Relaxed structures from a DFT study of these cases:
- pentakis(dimethylamido)tantalum adsorbed on amorphous HfO2 with 6.7 OH per nm²
- the reaction O-H* + Ta(NMe2)5 → O-Ta(NMe2)4* + HNMe2 (Ta(NMe2)5 = pentakis(dimethylamido)tantalum) on amorphous HfO2 with 6.7 OH per nm²
- the reaction Ta(NMe2)5 → Ta(NMe2)4* + NMe2* (with one of the surface's OH pulled off it and onto the Ta, so that the unit has no bond to the surface; Ta(NMe2)5 = pentakis(dimethylamido)tantalum) on amorphous HfO2 with 6.7 OH per nm²

They can include metastable forms and reference structures, such as a clean host or a free molecule. Learned potentials proposed many of the starting structures, and made any amorphous part.

A slab (C8H37Hf28N4O63Ta), relaxed in r2SCAN+rVV10 with the first 49 atoms held:
141
Lattice="11.0452 0 0 -0.3012 10.8186 0 0 0 35" pbc="T T F"
H 3.936 6.808 6
O 4.146 7.474 6.655
H 0.503 1.544 7.021
H 2.618 3.776 7.006
O 1.034 0.885 7.479
O 1.971 3.436 7.627
H 6.892 8.544 7.691
O 1.544 9.102 7.87
O 9.528 8.735 8.066
Hf 3.057 7.979 8.209
H 4.377 10.627 8.22
O 2.018 6.307 8.3
O 4.565 9.685 8.312
O 6.901 8.256 8.61
Hf -0.088 9.996 8.558
O 10.165 4.413 8.75
Hf 2.333 1.742 8.914
O 4.261 1.958 8.916
Hf 1.026 4.792 8.981
H 6.879 6.044 8.958
O 9.872 0.572 9.287
O 6.962 5.309 9.578
O 7.57 2.533 9.751
Hf 8.725 8.243 9.782
O 1.72 0.124 9.932
Hf 5.617 9.168 10.042
O 1.548 3.061 10.13
Hf 8.717 4.309 10.109
O 3.958 7.954 10.117
Hf 5.618 2.347 10.356
O 9.403 6.454 10.39
O 10.53 9.066 10.431
O 5.564 0.263 10.567
Hf 8.797 1.012 10.78
O 7.66 9.826 10.836
O 0.983 5.385 10.872
O 5.046 4.194 10.951
O 6.887 7.56 10.973
O 9.74 2.813 11.216
Hf 6.206 5.764 11.69
O 1.466 8.172 11.661
Hf 0.732 10.249 11.7
Hf -0.152 6.857 11.828
Hf 0.517 3.438 11.92
O 7.726 4.499 11.956
O 4.279 2.08 12.061
O 6.846 1.814 12.203
Hf 3.387 7.977 12.179
O 5.192 9.052 12.168
O 9.952 0.161 12.267
O 0.976 1.472 12.342
O 4.185 6.12 12.329
Hf 5.155 0.304 12.633
O 10.298 5.035 12.596
O 2.796 10.18 12.556
Hf 7.392 8.705 12.74
Hf 4.027 4.004 12.799
O 9.404 8.099 12.796
O 2.079 3.854 13.13
O 6.76 6.882 13.466
O 6.702 10.465 13.484
Hf 7.506 3.137 13.589
O 5.805 4.262 13.59
O 0.458 9.91 13.73
O 0.378 6.882 13.921
Hf 10.791 1.057 13.99
O -0.074 3.16 14.231
O 8.869 1.729 14.266
O 3.05 8.117 14.258
O 4.469 0.106 14.539
Hf 10.262 5.182 14.581
O 8.303 4.729 14.794
H 5.802 4.896 14.844
Hf 10.188 8.587 14.754
Hf 2.267 10.066 14.756
O 3.233 5.168 14.883
O 7.924 8.76 14.851
Hf 7.916 0.143 15.136
O 1.566 1.224 15.079
O 6.57 1.885 15.066
O 3.895 2.842 15.127
Hf 1.859 3.303 15.117
Hf 7.441 6.697 15.352
O 9.626 10.515 15.392
Hf 2.021 6.799 15.466
O 9.469 6.852 15.653
O 0.785 5.055 15.826
O 5.865 5.368 15.763
O 1.008 8.624 15.854
Hf 4.911 1.391 16.035
Hf 4.145 4.785 16.697
O 3.129 10.724 16.707
O 6.591 0.004 16.77
H 5.635 7.722 16.916
O 6.578 7.546 17.042
O 3.12 6.443 17.087
O 2.392 3.598 17.195
H 6.192 9.943 17.159
H 2.502 10.813 17.43
O 5.001 2.877 17.515
H 1.702 4.2 17.504
H 8.542 5.593 17.543
H 7.532 4.142 17.747
H 5.966 6.226 18.031
C 8.309 4.752 18.211
H 9.231 4.154 18.266
H 5.481 2.897 18.361
O 5.42 5.501 18.441
H 7.145 1.274 19.246
H 3.563 6.666 19.33
H 9.024 7.019 19.278
N 7.932 5.234 19.532
H 4.812 1.198 19.816
H 8.148 2.619 19.828
C 8.918 6.192 19.993
C 7.274 2.01 20.05
H 9.907 5.722 20.088
N 6.08 2.844 20.176
Ta 6.079 4.834 20.229
H 2.264 5.817 20.165
C 3.251 6.282 20.296
C 4.92 2.025 20.529
H 4.007 2.616 20.498
N 4.203 5.32 20.821
H 7.458 1.461 20.982
H 8.632 6.605 20.959
H 3.115 7.118 21
H 5.038 1.592 21.53
H 2.777 4.267 21.952
N 6.724 5.376 22.047
H 8.166 3.842 22.06
C 3.722 4.808 22.095
H 5.469 7.022 22.364
H 4.441 4.123 22.549
C 7.827 4.674 22.677
H 8.689 5.335 22.848
H 3.526 5.62 22.808
C 6.316 6.52 22.831
H 7.134 7.249 22.928
H 7.521 4.276 23.655
H 6.029 6.221 23.849

A slab (C8H37Hf28N4O63Ta), relaxed in r2SCAN+rVV10 with the first 49 atoms held:
141
Lattice="11.0452 0 0 -0.3012 10.8186 0 0 0 35" pbc="T T F"
H 3.936 6.808 6
O 4.146 7.474 6.655
H 0.503 1.544 7.021
H 2.618 3.776 7.006
O 1.034 0.885 7.479
O 1.971 3.436 7.627
H 6.892 8.544 7.691
O 1.544 9.102 7.87
O 9.528 8.735 8.066
Hf 3.057 7.979 8.209
H 4.377 10.627 8.22
O 2.018 6.307 8.3
O 4.565 9.685 8.312
O 6.901 8.256 8.61
Hf -0.088 9.996 8.558
O 10.165 4.413 8.75
Hf 2.333 1.742 8.914
O 4.261 1.958 8.916
Hf 1.026 4.792 8.981
H 6.879 6.044 8.958
O 9.872 0.572 9.287
O 6.962 5.309 9.578
O 7.57 2.533 9.751
Hf 8.725 8.243 9.782
O 1.72 0.124 9.932
Hf 5.617 9.168 10.042
O 1.548 3.061 10.13
Hf 8.717 4.309 10.109
O 3.958 7.954 10.117
Hf 5.618 2.347 10.356
O 9.403 6.454 10.39
O 10.53 9.066 10.431
O 5.564 0.263 10.567
Hf 8.797 1.012 10.78
O 7.66 9.826 10.836
O 0.983 5.385 10.872
O 5.046 4.194 10.951
O 6.887 7.56 10.973
O 9.74 2.813 11.216
Hf 6.206 5.764 11.69
O 1.466 8.172 11.661
Hf 0.732 10.249 11.7
Hf -0.152 6.857 11.828
Hf 0.517 3.438 11.92
O 7.726 4.499 11.956
O 4.279 2.08 12.061
O 6.846 1.814 12.203
Hf 3.387 7.977 12.179
O 5.192 9.052 12.168
O 9.968 0.182 12.258
O 4.184 6.144 12.349
O 1.007 1.494 12.36
Hf 5.168 0.315 12.646
O 10.281 5.054 12.604
O 2.786 10.176 12.577
Hf 7.386 8.695 12.748
Hf 4.037 3.954 12.794
O 9.415 8.107 12.811
O 2.059 4.084 13.127
O 6.782 6.885 13.453
O 6.714 10.471 13.479
Hf 7.45 3.174 13.592
O 5.796 4.367 13.602
O 0.44 9.92 13.73
Hf 10.756 1.067 13.994
O 0.413 6.851 13.962
O -0.06 3.16 14.164
O 8.834 1.771 14.309
O 2.997 8.089 14.301
O 4.484 0.082 14.547
O 3.835 2.762 14.581
Hf 10.271 5.16 14.595
Hf 2.269 10.065 14.729
O 8.298 4.736 14.844
Hf 10.158 8.618 14.755
O 7.896 8.746 14.878
O 6.484 1.929 14.995
Hf 1.879 3.314 15.03
H 5.637 5.125 14.985
O 1.505 1.235 15.094
Hf 7.832 0.195 15.152
O 3.216 5.203 15.24
Hf 7.489 6.68 15.356
O 9.564 10.531 15.386
Hf 1.915 6.813 15.521
O 9.519 6.852 15.645
Hf 4.722 1.592 15.919
O 0.778 4.952 15.865
O 5.778 5.593 15.87
O 0.958 8.656 15.857
O 3.348 0.065 16.663
O 6.426 0.129 16.721
O 2.954 3.015 16.902
H 6.34 3.411 17.044
Hf 4.12 4.966 17.021
H 5.854 10.101 17.097
H 2.601 0.366 17.19
O 5.41 3.21 17.2
O 7.054 7.411 17.239
O 2.731 6.581 17.436
H 2.488 2.812 17.719
H 7.692 7.971 17.685
H 1.386 9.679 17.918
H 5.895 6.792 17.992
O 5.124 6.244 18.365
H 1.284 4.662 18.506
H 0.894 8.106 18.468
C 1.401 9.019 18.785
H 3.307 10.756 19.033
H 1.821 3.11 19.211
N 3.29 4.661 19.167
N 2.748 8.745 19.244
C 1.906 4.21 19.284
Ta 3.488 6.898 19.432
H 4.239 2.789 19.49
H 0.813 9.489 19.587
H 6.698 6.555 19.835
C 3.345 9.956 19.781
C 4.166 3.784 19.953
H 5.176 4.196 19.992
H 4.39 9.8 20.039
H 1.473 4.464 20.256
H 6.88 8.25 20.332
C 6.417 7.284 20.587
H 0.592 7.685 20.572
N 4.972 7.402 20.712
H 2.809 10.307 20.676
H 3.802 3.642 20.974
N 2.316 6.563 21.057
C 1.079 7.221 21.423
H 6.846 6.973 21.548
H 0.372 6.492 21.844
H 3.765 5.395 22.043
C 4.699 8.113 21.958
H 5.248 9.065 21.989
H 3.641 8.328 22.072
C 2.73 5.713 22.157
H 1.239 7.992 22.195
H 2.097 4.82 22.265
H 5.038 7.523 22.819
H 2.656 6.266 23.105

A slab (C10H44Hf28N5O63Ta), relaxed in r2SCAN+rVV10 with the first 49 atoms held:
151
Lattice="11.0452 0 0 -0.3012 10.8186 0 0 0 35" pbc="T T F"
H 3.936 6.808 6
O 4.147 7.473 6.655
H 0.503 1.544 7.021
H 2.618 3.776 7.005
O 1.034 0.885 7.479
O 1.971 3.436 7.627
H 6.892 8.544 7.691
O 1.544 9.102 7.869
O 9.528 8.735 8.066
Hf 3.057 7.979 8.209
H 4.377 10.627 8.22
O 2.018 6.307 8.3
O 4.565 9.685 8.311
O 6.901 8.257 8.61
Hf -0.088 9.996 8.559
O 10.165 4.413 8.75
Hf 2.333 1.742 8.914
O 4.261 1.958 8.916
Hf 1.026 4.792 8.981
H 6.879 6.044 8.958
O 9.872 0.572 9.287
O 6.962 5.309 9.578
O 7.571 2.533 9.751
Hf 8.725 8.243 9.782
O 1.72 0.124 9.932
Hf 5.617 9.168 10.042
O 1.548 3.061 10.13
Hf 8.717 4.309 10.109
O 3.958 7.954 10.117
Hf 5.618 2.347 10.356
O 9.403 6.454 10.389
O 10.53 9.066 10.431
O 5.564 0.263 10.567
Hf 8.797 1.012 10.78
O 7.66 9.826 10.836
O 0.983 5.385 10.872
O 5.046 4.194 10.951
O 6.887 7.56 10.973
O 9.74 2.813 11.216
Hf 6.206 5.764 11.69
O 1.466 8.172 11.661
Hf 0.733 10.249 11.7
Hf -0.152 6.857 11.828
Hf 0.517 3.438 11.92
O 7.726 4.499 11.956
O 4.279 2.079 12.061
O 6.846 1.814 12.203
Hf 3.387 7.977 12.179
O 5.192 9.052 12.168
O 9.969 0.176 12.258
O 0.999 1.485 12.347
O 4.171 6.118 12.337
Hf 5.172 0.303 12.641
O 10.283 5.038 12.586
O 2.789 10.19 12.566
Hf 4.039 3.977 12.801
O 9.402 8.101 12.805
Hf 7.369 8.669 12.763
O 2.078 3.956 13.139
O 6.742 6.876 13.48
O 6.713 10.456 13.478
Hf 7.479 3.153 13.585
O 5.798 4.304 13.606
O 0.446 9.91 13.725
O 0.404 6.865 13.901
Hf 10.786 1.066 13.978
O -0.062 3.153 14.196
O 3.017 8.112 14.25
O 8.862 1.747 14.281
O 4.485 0.039 14.554
Hf 10.246 5.152 14.571
Hf 10.152 8.603 14.74
O 8.297 4.707 14.848
Hf 2.249 10.08 14.75
H 5.692 4.999 14.932
O 7.905 8.746 14.883
O 6.517 1.875 14.962
O 3.874 2.83 15.001
Hf 7.903 0.158 15.131
O 1.553 1.221 15.084
Hf 1.86 3.332 15.109
O 3.179 5.222 15.063
Hf 7.498 6.645 15.425
Hf 1.923 6.807 15.377
O 9.61 10.523 15.378
O 9.538 6.833 15.602
O 0.745 5.025 15.829
O 5.794 5.433 15.848
O 0.99 8.649 15.848
Hf 4.887 1.424 15.976
O 3.1 10.788 16.733
O 6.6 0.161 16.775
Hf 4.141 4.8 16.876
H 5.529 8.443 17.075
H 0.286 0.318 17.227
O 2.407 3.511 17.185
O 2.942 6.573 17.19
H 6.189 10.208 17.344
H 2.74 0.269 17.369
O 5.074 2.907 17.444
N 7.23 7.256 17.381
H 1.705 4.025 17.605
H 10.303 8.667 17.676
H 2.931 7.247 17.924
C 6.134 8.022 17.89
H 8.783 6.003 18.038
H 3.163 9.245 18.064
C 0.266 0.442 18.315
H 5.439 3.01 18.326
C 7.891 6.505 18.429
H 5.439 7.433 18.503
H 6.481 8.848 18.549
H 10.318 0.83 18.587
H 1.007 1.196 18.597
C 10.287 8.978 18.727
O 4.65 5.133 18.768
O 2.925 8.672 18.812
H 7.23 5.746 18.875
H 9.275 9.332 18.969
N 0.23 10.003 18.986
H 5.228 0.713 19.134
H 8.226 7.165 19.246
H 4.36 5.841 19.343
H 10.489 8.087 19.328
H 3.442 2.334 19.694
H 4.77 9.86 19.705
C 4.857 0.079 19.952
N 3.433 0.274 20.158
Ta 1.745 9.653 20.167
C 3.163 1.661 20.516
H 3.857 7.458 20.596
H 2.106 1.807 20.733
H 2.763 6.06 20.736
H 10.231 0.112 20.861
H 5.423 0.353 20.853
C 3.037 7.033 21.175
N 1.908 7.939 21.199
H 3.742 1.96 21.402
H 0.484 6.449 21.66
N 0.753 10.52 21.714
C 10.76 0.235 21.804
C 0.852 7.412 22.044
H 10.768 1.306 22.062
H 0.011 8.103 22.091
H 3.4 6.835 22.193
H 9.88 10.548 22.592
H 2.447 10.263 22.937
C 1.428 10.652 22.992
H 1.212 7.236 23.068
H 1.783 0.885 23.308
H 0.898 10.102 23.783

A slab (C10H44Hf28N5O63Ta), relaxed in r2SCAN+rVV10 with the first 49 atoms held:
151
Lattice="11.0452 0 0 -0.3012 10.8186 0 0 0 35" pbc="T T F"
H 3.936 6.808 6
O 4.146 7.474 6.655
H 0.503 1.544 7.021
H 2.618 3.776 7.005
O 1.034 0.885 7.479
O 1.971 3.436 7.627
H 6.892 8.544 7.691
O 1.544 9.102 7.87
O 9.528 8.735 8.066
Hf 3.057 7.979 8.209
H 4.377 10.627 8.22
O 2.018 6.307 8.3
O 4.565 9.685 8.312
O 6.901 8.256 8.61
Hf -0.088 9.996 8.558
O 10.165 4.413 8.75
Hf 2.333 1.742 8.914
O 4.261 1.958 8.916
Hf 1.026 4.792 8.981
H 6.879 6.044 8.958
O 9.872 0.572 9.287
O 6.962 5.309 9.578
O 7.57 2.533 9.751
Hf 8.725 8.243 9.782
O 1.72 0.124 9.932
Hf 5.617 9.168 10.042
O 1.548 3.061 10.13
Hf 8.717 4.309 10.109
O 3.958 7.954 10.117
Hf 5.618 2.347 10.356
O 9.403 6.454 10.39
O 10.53 9.066 10.431
O 5.564 0.263 10.567
Hf 8.797 1.012 10.78
O 7.66 9.826 10.836
O 0.983 5.385 10.872
O 5.046 4.194 10.951
O 6.887 7.56 10.973
O 9.74 2.813 11.216
Hf 6.206 5.764 11.69
O 1.466 8.172 11.661
Hf 0.732 10.249 11.7
Hf -0.152 6.857 11.828
Hf 0.517 3.438 11.92
O 7.726 4.499 11.956
O 4.279 2.08 12.061
O 6.846 1.814 12.203
Hf 3.387 7.977 12.179
O 5.192 9.052 12.168
O 9.961 0.165 12.262
O 0.985 1.475 12.337
O 4.164 6.112 12.328
O 2.795 10.175 12.547
Hf 5.171 0.307 12.63
O 10.289 5.034 12.584
Hf 4.026 4.001 12.763
O 9.399 8.092 12.806
Hf 7.367 8.668 12.768
O 2.087 3.88 13.155
O 6.728 6.87 13.481
O 6.69 10.447 13.502
Hf 7.453 3.131 13.618
O 5.762 4.261 13.62
O 0.453 9.895 13.734
O 0.406 6.861 13.896
Hf 10.787 1.058 13.977
O -0.073 3.144 14.211
O 3.023 8.119 14.245
O 8.856 1.731 14.27
O 4.417 0.206 14.5
Hf 10.236 5.14 14.566
Hf 10.154 8.592 14.75
Hf 2.273 10.101 14.747
O 8.283 4.697 14.841
H 5.677 4.987 14.947
O 7.908 8.738 14.879
O 3.18 5.187 15.03
Hf 7.907 0.149 15.144
O 1.572 1.216 15.061
O 6.534 1.861 15.051
Hf 1.858 3.321 15.154
O 3.882 2.865 15.305
Hf 1.944 6.776 15.343
Hf 7.483 6.636 15.428
O 9.618 10.514 15.384
O 9.521 6.82 15.594
O 0.738 5.034 15.815
O 5.788 5.411 15.862
O 0.979 8.607 15.886
Hf 4.909 1.34 16.099
O 3.192 10.627 16.677
O 6.616 0.065 16.796
Hf 4.144 4.662 16.857
O 2.974 6.528 17.149
H 0.141 0.731 17.17
O 2.31 3.56 17.242
H 5.44 8.348 17.157
H 6.205 10.084 17.324
N 7.225 7.26 17.386
H 2.86 10.161 17.478
O 5.08 2.817 17.573
H 1.637 4.119 17.647
H 1.482 8.772 17.626
H 2.88 7.182 17.864
C 6.105 7.96 17.94
H 9.139 9.673 17.946
H 8.854 6.077 17.992
C 0.307 0.906 18.237
H 1.354 1.202 18.358
C 7.979 6.578 18.418
O 2.053 8.912 18.414
H 5.368 2.976 18.476
H 10.72 1.746 18.563
H 5.477 7.317 18.576
H 6.423 8.797 18.599
O 4.629 5.029 18.765
H 7.37 5.825 18.943
C 9.378 10.094 18.932
N -0.29 10.528 19.006
H 8.989 0.111 19.119
H 4.912 0.135 19.212
H 8.355 7.283 19.179
H 4.33 5.76 19.305
H 4.111 9.272 19.436
H 9.183 9.322 19.68
H 1.578 6.047 19.876
C 4.167 10.242 19.928
H 2.849 7.253 20.138
Ta 1.137 9.702 20.06
H 3.591 1.929 20.228
N 2.859 10.684 20.364
C 1.941 6.825 20.565
N 0.947 7.857 20.788
H 4.862 10.167 20.777
H 10.216 0.966 20.943
C 3.247 1.186 20.964
H 10.359 6.541 21.015
H 2.276 1.508 21.337
H 2.212 6.334 21.51
C -0.176 7.352 21.554
H 10.147 8.146 21.742
N 0.299 10.48 21.746
H 3.96 1.195 21.801
C 10.62 0.668 21.908
H -0.029 1.567 22.405
H 9.794 0.303 22.537
H 0.152 6.948 22.522
H 1.604 9.352 22.953
C 0.848 10.132 23.046
H 1.618 0.186 23.524
H 0.064 9.773 23.728

A slab (C10H44Hf28N5O63Ta), relaxed in r2SCAN+rVV10 with the first 49 atoms held:
151
Lattice="11.0452 0 0 -0.3012 10.8186 0 0 0 35" pbc="T T F"
H 3.936 6.808 6
O 4.147 7.473 6.655
H 0.503 1.544 7.021
H 2.618 3.776 7.005
O 1.034 0.885 7.479
O 1.971 3.436 7.627
H 6.892 8.544 7.691
O 1.544 9.102 7.869
O 9.528 8.735 8.066
Hf 3.057 7.979 8.209
H 4.377 10.627 8.22
O 2.018 6.307 8.3
O 4.565 9.685 8.311
O 6.901 8.257 8.61
Hf -0.088 9.996 8.559
O 10.165 4.413 8.75
Hf 2.333 1.742 8.914
O 4.261 1.958 8.916
Hf 1.026 4.792 8.981
H 6.879 6.044 8.958
O 9.872 0.572 9.287
O 6.962 5.309 9.578
O 7.571 2.533 9.751
Hf 8.725 8.243 9.782
O 1.72 0.124 9.932
Hf 5.617 9.168 10.042
O 1.548 3.061 10.13
Hf 8.717 4.309 10.109
O 3.958 7.954 10.117
Hf 5.618 2.347 10.356
O 9.403 6.454 10.389
O 10.53 9.066 10.431
O 5.564 0.263 10.567
Hf 8.797 1.012 10.78
O 7.66 9.826 10.836
O 0.983 5.385 10.872
O 5.046 4.194 10.951
O 6.887 7.56 10.973
O 9.74 2.813 11.216
Hf 6.206 5.764 11.69
O 1.466 8.172 11.661
Hf 0.733 10.249 11.7
Hf -0.152 6.857 11.828
Hf 0.517 3.438 11.92
O 7.726 4.499 11.956
O 4.279 2.079 12.061
O 6.846 1.814 12.203
Hf 3.387 7.977 12.179
O 5.192 9.052 12.168
O 9.981 0.175 12.255
O 1.004 1.497 12.362
O 4.18 6.127 12.35
Hf 5.148 0.298 12.644
O 10.289 5.044 12.597
O 2.787 10.193 12.554
Hf 7.386 8.693 12.746
Hf 4.028 3.952 12.819
O 9.411 8.107 12.815
O 2.057 4.017 13.148
O 6.768 6.884 13.46
O 6.717 10.465 13.473
Hf 7.489 3.149 13.582
O 5.805 4.312 13.592
O 0.457 9.916 13.739
O 0.404 6.875 13.919
Hf 10.791 1.068 13.995
O -0.058 3.165 14.224
O 3.019 8.12 14.248
O 8.869 1.746 14.264
O 4.481 0.062 14.541
Hf 10.255 5.162 14.58
O 3.842 2.777 14.824
O 8.299 4.733 14.805
H 5.734 4.996 14.85
Hf 10.17 8.616 14.761
Hf 2.275 10.109 14.765
O 7.908 8.751 14.882
O 6.564 1.907 15.03
Hf 7.884 0.169 15.131
O 1.544 1.228 15.105
Hf 1.881 3.329 15.111
O 3.23 5.209 15.109
Hf 7.472 6.674 15.359
Hf 1.94 6.815 15.371
O 9.601 10.526 15.391
O 9.5 6.854 15.634
O 0.763 5.062 15.835
O 5.828 5.449 15.775
O 1.001 8.627 15.874
Hf 4.882 1.498 16.006
O 3.41 0.003 16.715
O 6.509 0.019 16.723
Hf 4.24 4.771 16.861
H 5.946 9.952 17.007
O 2.41 3.611 17.206
O 2.979 6.576 17.22
O 6.821 7.375 17.189
O 4.985 2.98 17.338
H 2.744 0.217 17.376
H 1.684 4.202 17.455
H 8.774 5.283 17.513
H 7.281 4.318 17.606
H 7.442 7.868 17.732
H 3.09 7.242 17.9
H 8.836 3.633 18.103
C 8.218 4.545 18.111
H 5.886 6.333 18.065
O 5.341 5.594 18.489
H 5.725 3.145 18.89
H 6.881 1.264 19.165
N 8.016 5.048 19.458
H 9.936 5.932 19.466
H 3.254 6.035 19.534
H 7.352 8.927 19.537
H 7.987 2.54 19.72
H 4.963 8.815 19.838
H 4.597 1.363 19.886
C 7.042 2.041 19.921
N 5.932 3.013 19.9
H 8.366 7.547 20.014
H 9.884 4.295 20.115
C 9.322 5.242 20.065
H 3.844 2.939 20.182
H 2.467 4.646 20.299
C 7.528 8.169 20.316
C 4.72 2.33 20.388
Ta 6.228 5.382 20.414
C 3.069 5.551 20.487
N 6.335 7.376 20.547
C 5.206 8.263 20.76
H 7.094 1.563 20.9
H 9.235 5.645 21.074
H 2.437 6.218 21.094
H 4.33 7.706 21.079
N 4.31 5.246 21.168
H 7.813 8.722 21.223
H 4.797 2.161 21.463
H 5.44 9.016 21.528
H 8.084 3.285 21.78
N 7.06 5.064 22.216
H 3.261 3.859 22.378
C 3.975 4.691 22.468
C 7.796 3.89 22.634
H 4.86 4.323 22.983
H 6.346 6.859 23.044
H 3.491 5.449 23.104
H 8.712 4.177 23.168
H 7.208 3.263 23.323
C 6.937 5.99 23.327
H 7.928 6.33 23.66
H 6.455 5.513 24.193
